Relaxed point defects in Cu2ZnSnTe2Se2 (P1)

Each is one defect in a periodic cell, named by the atoms that it adds and removes. Nearby atoms may have rearranged, and its site needn't be the most stable one. Unless it was free, the lattice is the bulk crystal's, which may come from another functional.

Te in place of one Zn atom (Cu12Se12Sn6Te13Zn5, charge +1, atomic moments summing to 0.7 μB), relaxed in r2SCAN:
48
Lattice="-2.9698 -8.8581 -5.9064 2.9721 -8.8697 5.9212 -11.8167 0.0015 -0.0345" pbc="T T T"
Cu -3.188 -8.823 -5.81
Se -10.27 -10.347 -4.508
Te -7.549 -7.285 -4.522
Se -4.365 -10.407 -4.432
Te -13.583 -7.289 -4.442
Cu -8.974 -11.674 -2.959
Sn -5.958 -8.964 -2.955
Sn -11.876 -8.944 -2.997
Cu -2.991 -11.698 -2.925
Cu -8.815 -5.706 -2.929
Cu -3.034 -5.743 -2.853
Se -7.492 -10.444 -1.459
Te -10.275 -7.253 -1.483
Te -4.417 -13.215 -1.408
Te -10.359 -13.144 -1.393
Se -1.508 -10.504 -1.436
Te -4.387 -7.302 -1.359
Se -7.434 -4.512 -1.374
Se -1.58 -4.53 -1.356
Te -8.104 -14.743 -0.348
Cu -6.037 -11.75 -0.075
Zn -8.772 -8.872 -0.056
Zn -2.82 -14.778 0
Zn -2.72 -8.89 -0.019
Cu -6.041 -5.907 0.017
Cu -0.054 -5.859 -0.047
Zn -8.734 -2.926 0.009
Cu -0.203 -11.815 0.11
Zn -2.837 -2.987 0.089
Te -4.473 -10.323 1.317
Se -1.25 -7.452 1.316
Te -10.46 -10.279 1.396
Se -7.315 -7.462 1.358
Te -10.45 -4.359 1.404
Se -1.407 -13.381 1.477
Te -4.59 -4.392 1.457
Se -7.134 -13.051 1.669
Cu -6.087 -8.939 2.756
Sn -2.868 -6.108 2.828
Cu -0.014 -8.728 2.948
Sn -8.885 -6.08 2.919
Sn -2.954 -11.942 2.99
Sn -8.934 -11.872 3.067
Se -4.301 -7.955 4.048
Te -1.346 -10.26 4.527
Se 1.399 -7.511 4.497
Te -7.367 -10.172 4.581
Cu -3.04 -8.88 5.894

Cu in place of one Se atom (Cu13Se11Sn6Te12Zn6, charge +1), relaxed in r2SCAN:
48
Lattice="-2.9698 -8.8581 -5.9064 2.9721 -8.8697 5.9212 -11.8167 0.0015 -0.0345" pbc="T T T"
Se -10.226 -10.38 -4.557
Te -7.472 -7.317 -4.565
Se -4.331 -10.385 -4.508
Te -13.419 -7.304 -4.548
Cu -8.999 -5.879 -3.179
Cu -8.903 -11.623 -2.97
Sn -5.903 -8.981 -2.966
Sn -11.767 -8.93 -3.004
Cu -2.958 -5.731 -2.999
Cu -2.944 -11.61 -2.925
Se -7.441 -10.442 -1.452
Te -10.305 -13.147 -1.428
Te -4.336 -13.143 -1.401
Se -1.504 -10.384 -1.423
Te -10.212 -7.168 -1.375
Te -4.357 -7.246 -1.417
Se -1.538 -4.51 -1.442
Cu -7.626 -4.917 -1.325
Zn -8.727 -14.779 -0.069
Zn -2.836 -2.891 -0.067
Zn -2.719 -14.75 -0.01
Cu -6.002 -11.759 -0.013
Cu -0.166 -11.802 0.006
Zn -8.719 -8.895 -0.03
Zn -2.797 -8.875 0.048
Cu -0.152 -5.856 0.02
Zn -8.653 -3.055 -0.033
Cu -0.098 -0.016 -0.007
Cu -5.911 -6.059 0.178
Se -7.28 -13.314 1.344
Se -1.381 -13.314 1.449
Te -10.467 -10.276 1.38
Se -7.306 -7.476 1.426
Se -1.347 -7.423 1.412
Te -10.467 -4.344 1.387
Te -4.548 -4.308 1.395
Te -4.49 -10.334 1.451
Sn -8.836 -11.922 2.931
Cu -5.868 -8.753 2.93
Sn -8.877 -6.026 2.946
Sn -2.921 -5.99 2.928
Cu -0.017 -8.728 2.951
Sn -3.168 -12.232 3.129
Te -1.485 -10.305 4.401
Se -4.449 -7.472 4.437
Te -7.238 -10.262 4.504
Se 1.439 -7.544 4.484
Cu -3.041 -8.885 5.843

Cu in place of one Se atom (Cu13Se11Sn6Te12Zn6, charge -1), relaxed in r2SCAN:
48
Lattice="-2.9698 -8.8581 -5.9064 2.9721 -8.8697 5.9212 -11.8167 0.0015 -0.0345" pbc="T T T"
Te -13.323 -7.288 -4.58
Se -10.205 -10.399 -4.48
Se -4.275 -10.344 -4.497
Sn -6.159 -8.879 -3.189
Cu -2.839 -11.594 -3.061
Cu -8.846 -11.728 -2.957
Sn -11.785 -8.975 -2.977
Cu -2.942 -5.85 -2.938
Cu -8.664 -5.914 -2.498
Te -4.314 -13.117 -1.63
Te -4.406 -7.361 -1.454
Se -1.499 -4.525 -1.498
Te -10.238 -13.213 -1.385
Se -7.478 -10.496 -1.391
Se -1.463 -10.482 -1.414
Te -10.329 -7.309 -1.279
Se -7.349 -4.44 -1.295
Cu -5.955 -11.835 -0.207
Zn -8.509 -14.823 -0.086
Zn -2.843 -8.92 -0.074
Zn -2.953 -14.671 -0.002
Cu -5.972 -5.961 0.026
Cu -0.256 -5.888 0.025
Zn -2.65 -2.947 -0.01
Zn -8.756 -2.836 -0.018
Cu -0.087 -11.857 0.075
Zn -8.758 -9.013 0.065
Te -5.158 -15.645 1.146
Te -10.41 -4.406 1.325
Cu -6.839 -13.699 1.371
Te -4.575 -10.408 1.355
Se -1.355 -7.553 1.395
Se -7.312 -7.47 1.378
Te -4.482 -4.361 1.368
Se -1.383 -13.396 1.451
Te -10.375 -10.429 1.532
Sn -8.531 -12.264 2.743
Cu -5.966 -8.834 2.823
Sn -2.928 -6.09 2.865
Sn -2.883 -11.921 2.988
Cu 0.055 -8.76 2.993
Sn -8.845 -6.04 2.954
Se -4.528 -7.606 4.266
Te -7.366 -10.255 4.427
Se 1.376 -7.444 4.545
Te -1.371 -10.194 4.583
Cu -3.172 -8.859 5.84
Cu 2.847 -8.818 5.886

Cu in place of one Se atom (Cu13Se11Sn6Te12Zn6, charge -3), loosely relaxed in r2SCAN:
48
Lattice="-2.9698 -8.8581 -5.9064 2.9721 -8.8697 5.9212 -11.8167 0.0015 -0.0345" pbc="T T T"
Te -7.508 -7.414 -4.753
Se -10.239 -10.375 -4.519
Se -4.437 -10.352 -4.526
Te -13.404 -7.422 -4.403
Cu -8.828 -5.683 -3.517
Cu -8.909 -11.646 -2.962
Cu -3.111 -11.613 -2.983
Sn -5.966 -8.902 -2.972
Cu -3.017 -5.824 -2.921
Sn -11.672 -8.993 -2.6
Se -1.531 -4.513 -1.462
Te -10.371 -13.188 -1.433
Se -7.486 -10.373 -1.45
Te -9.784 -6.723 -1.392
Cu -7.767 -5.074 -1.436
Te -4.336 -13.156 -1.348
Se -1.832 -10.476 -1.309
Te -4.6 -7.107 -1.296
Zn -2.909 -2.912 -0.115
Zn -8.87 -14.837 0.017
Zn -2.686 -14.793 -0.009
Cu -0.243 -11.77 -0.013
Cu -6.012 -11.687 -0.044
Zn -8.681 -8.694 -0.031
Cu 0.002 -5.759 0.019
Cu -0.059 -0.051 -0.029
Zn -2.947 -8.826 0.082
Cu -6.263 -5.741 0.307
Zn -7.779 -3.732 0.512
Se -7.394 -13.227 1.235
Te -10.459 -10.226 1.282
Se -1.333 -7.372 1.335
Se -1.369 -13.377 1.438
Te -4.61 -10.25 1.524
Te -4.487 -4.368 1.478
Te -10.403 -4.19 1.47
Se -7.287 -7.517 1.649
Sn -8.856 -11.836 2.936
Cu -0.102 -8.793 2.897
Sn -3.393 -12.439 2.966
Sn -9.004 -6.052 2.955
Sn -2.898 -6.051 3.023
Cu -6.005 -8.866 3.169
Te -1.582 -10.474 4.254
Se 1.383 -7.634 4.488
Se -4.518 -7.511 4.522
Te -7.235 -10.494 4.697
Cu -3.09 -9.042 5.725

Cu in place of one Te atom (Cu13Se12Sn6Te11Zn6, charge +1), loosely relaxed in r2SCAN:
48
Lattice="-2.9698 -8.8581 -5.9064 2.9721 -8.8697 5.9212 -11.8167 0.0015 -0.0345" pbc="T T T"
Cu -9.03 -8.91 -5.876
Cu -13.632 -7.262 -4.644
Te -7.52 -7.335 -4.511
Se -10.307 -10.369 -4.43
Se -4.299 -10.428 -4.449
Sn -12.055 -8.748 -3.231
Sn -5.921 -8.993 -2.957
Cu -2.991 -5.718 -2.974
Cu -8.883 -11.659 -2.944
Cu -2.917 -11.703 -2.905
Cu -8.884 -5.797 -2.935
Se -1.497 -10.385 -1.494
Te -10.349 -7.315 -1.481
Te -4.282 -7.291 -1.464
Se -1.508 -4.595 -1.454
Te -10.265 -13.217 -1.352
Te -4.381 -13.178 -1.384
Se -7.417 -10.47 -1.411
Se -7.424 -4.547 -1.448
Cu -0.129 -11.767 -0.051
Zn -8.742 -8.871 -0.065
Cu -5.987 -5.908 -0.055
Cu -0.243 -0.113 -0.069
Zn -2.819 -14.786 0.005
Cu -6.046 -11.859 0.047
Zn -2.756 -8.917 0.004
Cu -0.112 -5.959 0.018
Zn -8.667 -2.968 0.014
Zn -2.786 -2.984 -0.021
Zn -8.782 -14.848 0.105
Se -7.238 -7.457 1.345
Se -1.3 -13.369 1.359
Te -10.454 -10.264 1.39
Te -4.527 -10.301 1.421
Te -10.441 -4.396 1.381
Te -4.552 -4.358 1.402
Se -7.303 -13.382 1.461
Se -1.366 -7.45 1.464
Cu -5.874 -8.684 2.93
Sn -8.788 -6.028 2.884
Sn -2.897 -11.962 2.963
Sn -8.849 -11.903 2.964
Cu 0.045 -8.714 2.991
Sn -2.974 -6.044 2.979
Te -7.246 -10.192 4.528
Te -1.385 -10.221 4.535
Se 1.508 -7.46 4.516
Se -4.507 -7.515 4.559

Cu in place of one Te atom (Cu13Se12Sn6Te11Zn6, charge -1), loosely relaxed in r2SCAN:
48
Lattice="-2.9698 -8.8581 -5.9064 2.9721 -8.8697 5.9212 -11.8167 0.0015 -0.0345" pbc="T T T"
Cu -13.773 -7.038 -4.604
Se -10.399 -10.179 -4.464
Te -7.501 -7.234 -4.502
Se -4.279 -10.294 -4.408
Sn -12.218 -8.638 -3.228
Cu -8.827 -11.446 -3.12
Sn -5.924 -8.878 -2.925
Cu -8.93 -5.714 -2.928
Cu -2.961 -11.647 -2.833
Cu -3.112 -5.63 -2.657
Te -10.117 -13.166 -1.71
Te -10.413 -7.268 -1.509
Se -7.417 -10.421 -1.441
Se -1.483 -10.393 -1.411
Se -7.547 -4.477 -1.358
Se -1.517 -4.458 -1.37
Te -4.331 -13.188 -1.296
Te -4.368 -7.258 -1.267
Cu -11.813 -11.97 -0.249
Zn -8.837 -8.872 -0.124
Cu -6.065 -17.64 0.01
Zn -2.644 -14.907 0
Zn -8.906 -14.785 -0.01
Cu -0.128 -5.901 0.043
Cu -6.124 -5.825 0.034
Zn -2.79 -2.772 -0.039
Cu -6.044 -11.813 0.053
Zn -2.829 -8.988 0.095
Zn -8.709 -2.881 0.05
Se -0.531 -14.11 1.007
Te -10.533 -10.352 1.287
Se -7.327 -7.495 1.33
Te -4.499 -4.264 1.341
Se -7.376 -13.36 1.404
Se -1.432 -7.4 1.424
Te -10.504 -4.31 1.409
Te -4.525 -10.354 1.525
Sn -2.76 -12.296 2.849
Cu -0.105 -8.833 2.843
Sn -8.856 -6.03 2.832
Sn -8.878 -11.862 2.934
Cu -5.888 -8.677 2.91
Sn -2.973 -5.955 2.984
Se 1.383 -7.579 4.27
Te -1.511 -10.218 4.495
Te -7.295 -10.139 4.517
Se -4.537 -7.455 4.506
Cu 2.663 -8.91 5.772

Cu in place of one Te atom (Cu13Se12Sn6Te11Zn6, charge -3), loosely relaxed in r2SCAN:
48
Lattice="-2.9698 -8.8581 -5.9064 2.9721 -8.8697 5.9212 -11.8167 0.0015 -0.0345" pbc="T T T"
Cu -9.02 -8.794 -5.872
Se -4.411 -10.382 -4.452
Te -7.507 -7.206 -4.473
Se -10.343 -10.069 -4.274
Cu -8.809 -11.488 -3.08
Sn -12.321 -8.498 -3.028
Sn -5.988 -8.95 -2.932
Cu -8.931 -5.64 -2.896
Cu -2.918 -11.565 -2.821
Cu -2.613 -6.242 -2.823
Te -10.141 -13.204 -1.69
Se -1.498 -4.56 -1.496
Se -7.443 -10.453 -1.384
Te -10.33 -7.236 -1.424
Te -4.264 -13.134 -1.275
Se -1.481 -10.406 -1.268
Te -4.389 -7.291 -1.349
Se -7.631 -4.274 -1.323
Zn -8.776 -14.89 -0.176
Zn -2.83 -2.96 -0.186
Cu -11.791 -12.081 -0.101
Cu -6.158 -5.764 -0.082
Zn -2.607 -14.937 0.026
Zn -8.914 -8.94 -0.033
Cu -0.129 -5.833 0.025
Cu -6.092 -11.894 0.078
Zn -2.98 -9.03 0.134
Zn -8.737 -2.553 0.132
Cu -10.731 -16.191 0.871
Se -0.492 -14.286 1.037
Se -7.424 -13.51 1.33
Se -7.346 -7.43 1.268
Se -1.437 -7.423 1.329
Te -4.526 -4.294 1.327
Te -10.441 -10.502 1.4
Te -10.5 -4.199 1.365
Te -4.708 -10.338 1.602
Cu -0.188 -8.935 2.728
Sn -2.857 -12.264 2.786
Sn -8.894 -5.987 2.777
Cu -5.991 -8.542 2.926
Sn -2.821 -5.89 2.915
Sn -8.516 -11.822 3.149
Se 1.206 -7.524 4.102
Se -4.318 -7.427 4.344
Te -1.533 -10.262 4.467
Te -7.163 -9.28 5.095
Cu 2.243 -8.899 5.7

Cu in place of one Zn atom (Cu13Se12Sn6Te12Zn5, charge -1), loosely relaxed in r2SCAN:
48
Lattice="-2.9698 -8.8581 -5.9064 2.9721 -8.8697 5.9212 -11.8167 0.0015 -0.0345" pbc="T T T"
Cu -3.109 -8.826 -5.878
Te -13.379 -7.282 -4.585
Se -10.245 -10.395 -4.5
Se -4.332 -10.401 -4.494
Te -7.523 -7.326 -4.515
Sn -11.865 -8.964 -3.017
Sn -5.911 -8.988 -2.968
Cu -2.949 -5.8 -2.983
Cu -8.888 -5.748 -2.983
Cu -8.902 -11.694 -2.95
Cu -2.965 -11.687 -2.945
Te -10.249 -13.206 -1.368
Te -4.39 -13.186 -1.397
Se -1.537 -10.455 -1.417
Se -7.448 -10.447 -1.442
Te -10.292 -7.281 -1.435
Te -4.375 -7.268 -1.407
Se -7.449 -4.532 -1.443
Se -1.538 -4.538 -1.446
Cu -8.713 -14.76 -0.015
Zn -2.81 -14.787 0.002
Cu -6.071 -11.818 0.015
Cu -0.123 -11.828 -0.005
Zn -8.727 -8.874 -0.015
Zn -2.801 -8.876 -0.001
Cu -6.053 -5.904 -0.007
Cu -0.141 -5.902 -0.013
Zn -2.804 -2.985 0.002
Zn -8.72 -2.941 -0.028
Se -7.289 -13.389 1.378
Se -1.36 -13.36 1.423
Te -10.434 -10.306 1.392
Te -4.542 -10.285 1.4
Se -7.278 -7.453 1.405
Se -1.352 -7.452 1.408
Te -10.453 -4.374 1.368
Te -4.541 -4.386 1.412
Sn -8.807 -11.974 2.91
Sn -2.935 -11.949 2.949
Sn -8.821 -6.006 2.945
Cu -5.873 -8.722 2.962
Cu 0.01 -8.743 2.954
Sn -2.965 -6.093 2.97
Te -7.326 -10.211 4.496
Te -1.404 -10.234 4.519
Se -4.512 -7.469 4.512
Se 1.434 -7.495 4.477
Cu -3.096 -8.853 5.885

Cu in place of one Sn atom (Cu13Se12Sn5Te12Zn6, charge -3), relaxed in r2SCAN:
48
Lattice="-2.9698 -8.8581 -5.9064 2.9721 -8.8697 5.9212 -11.8167 0.0015 -0.0345" pbc="T T T"
Se -10.256 -10.408 -4.507
Se -4.32 -10.399 -4.523
Te -13.419 -7.308 -4.54
Te -7.525 -7.31 -4.499
Cu -2.94 -11.677 -2.974
Sn -11.809 -8.956 -2.982
Sn -5.909 -9.019 -2.968
Cu -8.933 -5.71 -3.013
Cu -8.888 -11.685 -2.943
Cu -2.886 -5.719 -2.907
Se -7.449 -4.523 -1.452
Se -1.43 -4.459 -1.499
Te -10.282 -13.185 -1.361
Te -4.359 -13.159 -1.408
Se -7.461 -10.44 -1.421
Se -1.521 -10.441 -1.422
Te -4.356 -7.265 -1.42
Te -10.285 -7.248 -1.413
Zn -2.729 -3.053 -0.086
Zn -8.793 -2.86 -0.13
Cu -6.058 -17.715 -0.004
Zn -2.809 -14.785 0
Cu -6.095 -11.854 0.018
Zn -2.793 -8.865 0.02
Cu -6.043 -5.896 -0.021
Cu -0.2 -5.88 -0.014
Zn -8.602 -14.73 0.086
Cu -0.104 -11.762 0.072
Zn -8.841 -8.932 0.059
Te -10.431 -4.38 1.348
Se -1.353 -13.364 1.431
Te -4.549 -10.288 1.39
Se -7.273 -7.464 1.368
Te -4.543 -4.353 1.401
Se -7.353 -13.26 1.488
Te -10.338 -10.419 1.517
Se -1.333 -7.47 1.45
Cu -8.846 -11.999 2.935
Sn -2.934 -11.941 2.948
Cu 0.079 -8.792 2.93
Sn -8.823 -6.032 2.927
Sn -2.94 -6.047 2.948
Cu -5.969 -8.775 2.974
Te -7.432 -10.351 4.35
Te -1.396 -10.233 4.524
Se -4.506 -7.509 4.454
Se 1.442 -7.504 4.498
Cu 2.912 -8.899 5.871

Cu in place of one Sn atom (Cu13Se12Sn5Te12Zn6, charge -1), relaxed in r2SCAN:
48
Lattice="-2.9698 -8.8581 -5.9064 2.9721 -8.8697 5.9212 -11.8167 0.0015 -0.0345" pbc="T T T"
Te -13.427 -7.308 -4.55
Se -10.253 -10.402 -4.515
Se -4.293 -10.39 -4.524
Te -7.544 -7.311 -4.496
Cu -8.861 -11.668 -2.969
Sn -11.821 -8.965 -2.979
Sn -5.903 -8.998 -2.965
Cu -8.956 -5.727 -3.013
Cu -2.962 -11.671 -2.947
Cu -2.869 -5.726 -2.914
Se -1.395 -4.484 -1.511
Te -10.268 -13.164 -1.394
Te -4.386 -13.162 -1.39
Se -7.458 -10.441 -1.414
Se -1.532 -10.446 -1.403
Te -10.278 -7.259 -1.411
Te -4.345 -7.244 -1.415
Se -7.472 -4.526 -1.446
Zn -2.683 -3.04 -0.082
Zn -8.806 -2.866 -0.097
Zn -2.81 -14.771 0.018
Zn -8.626 -14.738 0.037
Cu -6.113 -11.866 0.027
Zn -2.81 -8.867 0.025
Cu -6.039 -5.891 -0.021
Cu -0.207 -5.909 -0.02
Cu -0.081 -11.774 0.062
Zn -8.826 -8.919 0.061
Se -1.345 -13.352 1.44
Te -4.596 -10.293 1.419
Se -7.27 -7.452 1.379
Se -1.327 -7.483 1.445
Te -10.468 -4.385 1.369
Te -4.528 -4.345 1.375
Se -7.371 -13.293 1.486
Te -10.334 -10.428 1.515
Cu -8.828 -11.988 2.933
Cu 0.084 -8.786 2.928
Sn -8.828 -6.015 2.93
Sn -2.944 -6.042 2.937
Sn -2.945 -11.947 2.961
Cu -5.974 -8.744 2.979
Te -7.431 -10.355 4.343
Te -1.361 -10.242 4.516
Se -4.494 -7.52 4.457
Se 1.435 -7.5 4.491
Cu -3.068 -8.875 5.893
Cu 2.91 -8.892 5.859

Cu in place of one Sn atom (Cu13Se12Sn5Te12Zn6, charge -2, atomic moments summing to 0.8 μB), relaxed in r2SCAN:
48
Lattice="-2.9698 -8.8581 -5.9064 2.9721 -8.8697 5.9212 -11.8167 0.0015 -0.0345" pbc="T T T"
Se -10.256 -10.403 -4.51
Se -4.306 -10.391 -4.524
Te -13.422 -7.308 -4.546
Te -7.531 -7.311 -4.496
Cu -8.87 -11.673 -2.959
Cu -2.955 -11.671 -2.957
Sn -11.817 -8.961 -2.98
Sn -5.906 -9.008 -2.967
Cu -8.945 -5.723 -3.014
Cu -2.876 -5.727 -2.91
Se -1.405 -4.475 -1.508
Te -10.274 -13.172 -1.38
Te -4.38 -13.159 -1.397
Se -7.456 -10.44 -1.416
Se -1.528 -10.442 -1.41
Te -10.28 -7.256 -1.413
Te -4.354 -7.255 -1.417
Se -7.462 -4.524 -1.449
Zn -2.698 -3.047 -0.085
Zn -8.8 -2.862 -0.11
Zn -2.811 -14.778 0.006
Cu -6.108 -11.862 0.028
Zn -2.806 -8.867 0.024
Cu -6.039 -5.889 -0.02
Cu -0.203 -5.9 -0.016
Zn -8.618 -14.741 0.051
Cu -0.091 -11.768 0.067
Zn -8.829 -8.922 0.058
Se -1.351 -13.359 1.435
Te -4.575 -10.293 1.41
Se -7.273 -7.454 1.374
Se -1.331 -7.478 1.448
Te -10.451 -4.381 1.359
Te -4.531 -4.347 1.385
Se -7.369 -13.286 1.487
Te -10.333 -10.42 1.512
Cu -8.831 -11.99 2.934
Cu 0.081 -8.79 2.928
Sn -8.827 -6.024 2.928
Sn -2.941 -6.047 2.943
Sn -2.941 -11.945 2.955
Cu -5.976 -8.753 2.974
Te -7.43 -10.348 4.351
Te -1.378 -10.241 4.522
Se -4.497 -7.518 4.454
Se 1.438 -7.5 4.492
Cu -3.074 -8.867 5.899
Cu 2.909 -8.891 5.864

Zn in place of one Se atom (Cu12Se11Sn6Te12Zn7, charge -2), loosely relaxed in r2SCAN:
48
Lattice="-2.9698 -8.8581 -5.9064 2.9721 -8.8697 5.9212 -11.8167 0.0015 -0.0345" pbc="T T T"
Te -13.356 -7.241 -4.593
Se -4.112 -10.523 -4.533
Se -10.209 -10.341 -4.466
Te -7.947 -6.854 -4.495
Sn -6.037 -9.007 -3.317
Cu -8.889 -11.731 -2.969
Sn -11.812 -8.917 -2.98
Cu -2.758 -11.657 -2.927
Cu -2.978 -5.837 -2.943
Cu -9.101 -5.498 -2.646
Te -4.309 -13.168 -1.556
Se -7.521 -10.418 -1.473
Te -4.438 -7.375 -1.484
Te -10.337 -13.212 -1.448
Se -1.431 -10.436 -1.365
Se -1.546 -4.587 -1.45
Te -10.331 -7.292 -1.294
Se -7.434 -4.427 -1.316
Cu -5.962 -11.732 -0.341
Zn -8.623 -14.765 -0.242
Zn -2.84 -8.868 -0.059
Cu -0.124 -17.695 0.018
Cu -6.068 -17.617 0.007
Cu -6.004 -5.941 -0.028
Zn -2.657 -2.992 0.008
Zn -8.749 -2.795 0.015
Zn -2.933 -14.731 0.074
Cu -0.041 -11.814 0.124
Zn -8.765 -9.007 0.09
Cu -0.258 -5.936 0.053
Zn -6.817 -13.701 0.92
Te -4.573 -10.405 1.323
Se -7.29 -7.471 1.348
Te -10.442 -4.395 1.327
Te -4.504 -4.381 1.385
Se -1.378 -13.356 1.464
Se -1.337 -7.582 1.452
Te -10.247 -10.518 1.605
Cu -5.953 -8.842 2.801
Sn -8.891 -6.079 2.907
Sn -2.931 -6.102 2.892
Sn -8.364 -12.432 2.956
Sn -2.921 -11.917 3.006
Cu 0.102 -8.848 3.002
Se -4.512 -7.627 4.276
Te -7.328 -10.207 4.453
Te -1.381 -10.21 4.619
Se 1.369 -7.478 4.575

Zn in place of one Se atom (Cu12Se11Sn6Te12Zn7, charge -4), loosely relaxed in r2SCAN:
48
Lattice="-2.9698 -8.8581 -5.9064 2.9721 -8.8697 5.9212 -11.8167 0.0015 -0.0345" pbc="T T T"
Se -4.093 -10.489 -4.458
Se -10.251 -10.282 -4.457
Te -13.409 -7.178 -4.547
Te -7.996 -6.695 -4.441
Sn -6.015 -8.875 -3.379
Cu -8.76 -11.638 -3.082
Sn -11.867 -8.878 -2.977
Cu -3.11 -5.719 -2.907
Cu -2.831 -11.658 -2.807
Cu -9.253 -5.397 -2.583
Te -10.202 -13.177 -1.643
Te -4.424 -13.154 -1.503
Se -7.475 -10.317 -1.528
Te -4.481 -7.325 -1.431
Se -1.587 -4.513 -1.436
Se -1.467 -10.395 -1.34
Te -10.393 -7.277 -1.264
Se -7.672 -4.457 -1.094
Cu -5.967 -11.595 -0.261
Zn -8.662 -14.705 -0.208
Cu -11.758 -11.798 -0.131
Cu -0.162 -17.641 0.034
Zn -2.925 -14.768 -0.007
Zn -2.99 -8.938 0.032
Cu -6.137 -5.944 0.034
Zn -2.661 -2.823 -0.014
Cu -6.103 -17.496 0.1
Zn -8.769 -8.993 0.083
Cu -0.335 -5.909 0.081
Zn -8.865 -2.804 0.149
Zn -6.843 -13.615 0.917
Se -1.127 -13.569 1.019
Te -4.481 -4.352 1.285
Se -7.282 -7.551 1.424
Se -1.417 -7.59 1.444
Te -10.264 -10.554 1.545
Te -4.443 -10.585 1.504
Te -10.556 -4.419 1.471
Cu -5.872 -8.937 2.841
Cu 0.044 -8.914 2.928
Sn -8.885 -6.093 2.919
Sn -2.989 -6.067 2.874
Sn -8.367 -12.402 2.994
Sn -2.598 -12.387 3.218
Se -4.542 -7.58 4.308
Te -7.358 -10.179 4.518
Se 1.333 -7.552 4.463
Te -1.394 -10.059 4.731

Zn in place of one Te atom (Cu12Se12Sn6Te11Zn7, charge -2), loosely relaxed in r2SCAN:
48
Lattice="-2.9698 -8.8581 -5.9064 2.9721 -8.8697 5.9212 -11.8167 0.0015 -0.0345" pbc="T T T"
Cu -8.985 -8.864 -5.902
Cu -3.173 -8.791 -5.764
Se -4.272 -10.531 -4.576
Te -13.335 -7.389 -4.572
Te -7.587 -7.278 -4.464
Se -10.132 -10.386 -4.407
Sn -5.915 -9.044 -3.049
Cu -2.992 -5.88 -3.037
Cu -8.84 -11.776 -2.899
Cu -2.909 -11.684 -2.922
Sn -11.772 -9.013 -2.9
Cu -8.952 -5.714 -2.948
Se -1.604 -4.596 -1.593
Te -10.376 -13.289 -1.502
Se -7.416 -10.489 -1.455
Te -4.411 -7.297 -1.458
Te -4.296 -13.188 -1.401
Se -1.572 -10.432 -1.365
Se -7.483 -4.498 -1.406
Te -10.283 -7.242 -1.345
Zn -2.772 -3.087 -0.092
Zn -8.623 -2.687 -0.097
Zn -2.815 -14.903 0.017
Zn -8.702 -14.663 -0.033
Cu -6.029 -11.857 -0.011
Cu -0.144 -11.886 -0.024
Zn -8.699 -8.944 -0.002
Zn -2.858 -8.827 0.049
Cu -6.08 -5.954 -0.004
Cu -0.194 -5.804 -0.027
Te -10.533 -4.008 1.055
Te -10.466 -10.343 1.34
Se -1.365 -13.431 1.374
Se -7.331 -13.285 1.449
Se -7.152 -7.638 1.368
Se -1.342 -7.416 1.425
Te -4.547 -4.405 1.384
Te -4.579 -10.31 1.471
Sn -9.05 -6.124 2.67
Sn -2.923 -12.023 2.937
Cu 0.013 -8.79 2.929
Cu -5.832 -8.703 3.017
Sn -2.918 -6.027 2.973
Sn -8.734 -11.698 3.164
Te -1.419 -10.281 4.501
Se -4.458 -7.483 4.513
Se 1.391 -7.66 4.578
Zn -7.121 -9.924 4.703

Zn in place of one Te atom (Cu12Se12Sn6Te11Zn7, charge -4), loosely relaxed in r2SCAN:
48
Lattice="-2.9698 -8.8581 -5.9064 2.9721 -8.8697 5.9212 -11.8167 0.0015 -0.0345" pbc="T T T"
Se -9.981 -10.389 -4.603
Te -13.277 -7.459 -4.496
Te -7.394 -7.341 -4.49
Cu -2.969 -11.488 -3.179
Sn -5.797 -9.443 -3.056
Cu -3.016 -6.025 -3.003
Cu -8.834 -5.775 -3.033
Cu -8.766 -11.674 -2.93
Sn -11.786 -9.417 -2.76
Se -1.55 -4.687 -1.641
Te -4.325 -12.98 -1.477
Te -10.265 -7.23 -1.466
Te -10.306 -13.135 -1.425
Te -4.517 -7.373 -1.413
Se -7.435 -4.534 -1.446
Se -7.577 -10.4 -1.255
Se -2.078 -10.736 -1.054
Zn -2.648 -3.062 -0.22
Cu -5.969 -17.597 -0.055
Cu -0.186 -17.296 -0.073
Cu -0.166 -5.89 -0.062
Zn -8.516 -2.736 -0.131
Zn -8.749 -14.761 0.046
Zn -2.892 -14.679 0.005
Cu -6.089 -11.79 0.03
Cu -0.226 -11.837 0.028
Zn -8.86 -8.809 0.051
Zn -3.033 -8.846 0.126
Cu -6.044 -5.92 0.051
Se -0.762 -1.733 0.626
Te -10.389 -4.247 1.217
Se -7.3 -13.365 1.399
Te -10.492 -10.35 1.409
Se -1.413 -7.427 1.382
Te -4.429 -4.328 1.374
Se -1.344 -13.456 1.481
Se -7.263 -7.522 1.525
Te -4.743 -10.299 1.646
Sn -8.849 -5.919 2.816
Cu -0.032 -8.733 2.891
Sn -2.904 -11.959 2.958
Sn -2.917 -6.001 3.026
Sn -8.674 -11.801 3.098
Cu -6.053 -8.817 3.217
Se 1.354 -7.34 4.345
Te -1.357 -10.22 4.495
Se -4.536 -7.488 4.508
Zn -7.322 -10.112 4.929
